Relaxed point defects in CuAl2 (I4/mcm)

Each is one defect in a periodic cell, named by the atoms that it adds and removes. Nearby atoms may have rearranged, and its site needn't be the most stable one. Unless it was free, the lattice is the bulk crystal's, which may come from another functional.

One interstitial S atom (Al64Cu32S), relaxed in r2SCAN with the lattice free:
97
Lattice="0 -12.0391 0 -6.0196 6.0196 9.706 -24.0783 0 19.4121" pbc="T T T"
Al -2.037 -5.068 2.43
Al -2.038 0.946 2.421
Cu -2.998 -9.045 3.635
Cu -2.984 -3.008 3.635
Al -3.923 -5.047 4.824
Al -4.984 -2 4.84
Al -3.942 0.944 4.848
Al -4.991 -8.093 4.862
Cu -5.88 -6.027 6.069
Cu -5.987 -0.007 6.069
Al -4.991 -3.961 7.275
Al -6.945 -2.007 7.275
Al -8.031 0.925 7.313
Al -4.984 1.986 7.297
Al -6.865 -8.172 7.364
Al -7.678 -4.694 7.364
Cu -9 -9.047 8.507
Cu -5.99 -6.037 8.507
Cu -9.021 -3.006 8.507
Cu -5.992 -0.014 8.503
Al -8.057 -6.981 9.715
Al -9.965 -5.073 9.715
Al -11.053 -2.046 9.709
Al -8.052 -0.961 9.707
Al -9.969 0.947 9.707
Al -6.968 2.032 9.709
Al -11.112 -8.128 9.827
Al -6.909 -3.925 9.827
Cu -12.028 -6.03 10.925
Cu -9.007 -3.009 10.925
Cu -12.012 -0.01 10.919
Cu -9.014 2.995 10.925
Al -12.929 -2.109 12.017
Al -12.988 -8.065 12.135
Al -14.071 -5.073 12.136
Al -11.022 -4.015 12.127
Al -9.965 -0.966 12.136
Al -14.076 0.947 12.128
Al -11.049 2.035 12.135
Al -9.963 5.06 12.127
Cu -15.019 -9.025 13.337
Cu -12.012 -6.019 13.341
Cu -15.041 -3.028 13.337
Cu -12.009 0.004 13.337
Al -14.051 -6.959 14.531
Al -16.009 -5.094 14.531
Al -17.176 -2.152 14.48
Al -13.697 -1.34 14.48
Al -16.363 1.326 14.48
Al -12.885 2.138 14.48
Al -17.096 -8.027 14.568
Al -12.964 -4.026 14.568
Cu -18.053 -6.027 15.775
Cu -15.03 -3.138 15.775
Cu -18.161 -0.007 15.775
S -15.03 -0.007 15.775
Cu -15.03 3.124 15.775
Al -19.056 -8.02 17.003
Al -20.099 -5.076 16.996
Al -17.096 -4.026 16.981
Al -19.049 -2.073 16.981
Al -20.117 0.972 17.019
Al -16.009 5.08 17.019
Al -16.363 -1.34 17.07
Al -17.176 2.138 17.07
Cu -21.057 -9.028 18.209
Cu -18.049 -6.019 18.209
Cu -21.042 -3.025 18.209
Cu -18.051 0.004 18.213
Al -23.061 -8.038 19.423
Al -20.097 -6.979 19.422
Al -22.002 -5.074 19.422
Al -19.038 -4.015 19.423
Al -23.088 -2.049 19.415
Al -20.096 -0.966 19.413
Al -22.004 0.952 19.413
Al -19.011 2.035 19.415
Cu -24.067 -6.023 20.625
Cu -21.053 -3.009 20.625
Cu -24.052 -0.004 20.631
Cu -21.047 2.995 20.625
Al -23.151 -3.925 21.723
Al -25.031 -8.069 21.841
Al -25.058 -2.019 21.833
Al -22.008 -0.961 21.843
Al -23.092 2.032 21.841
Al -22.004 5.059 21.834
Cu -24.07 -6.037 23.043
Cu -24.068 -0.014 23.047
Al -26.137 -7.006 24.237
Al -25.069 -3.961 24.274
Al -26.118 -0.958 24.26
Al -25.076 1.986 24.252
Cu -27.069 -3.003 25.481
Cu -27.069 2.989 25.481
Al -28.02 -0.958 26.702
Al -28.002 5.033 26.725
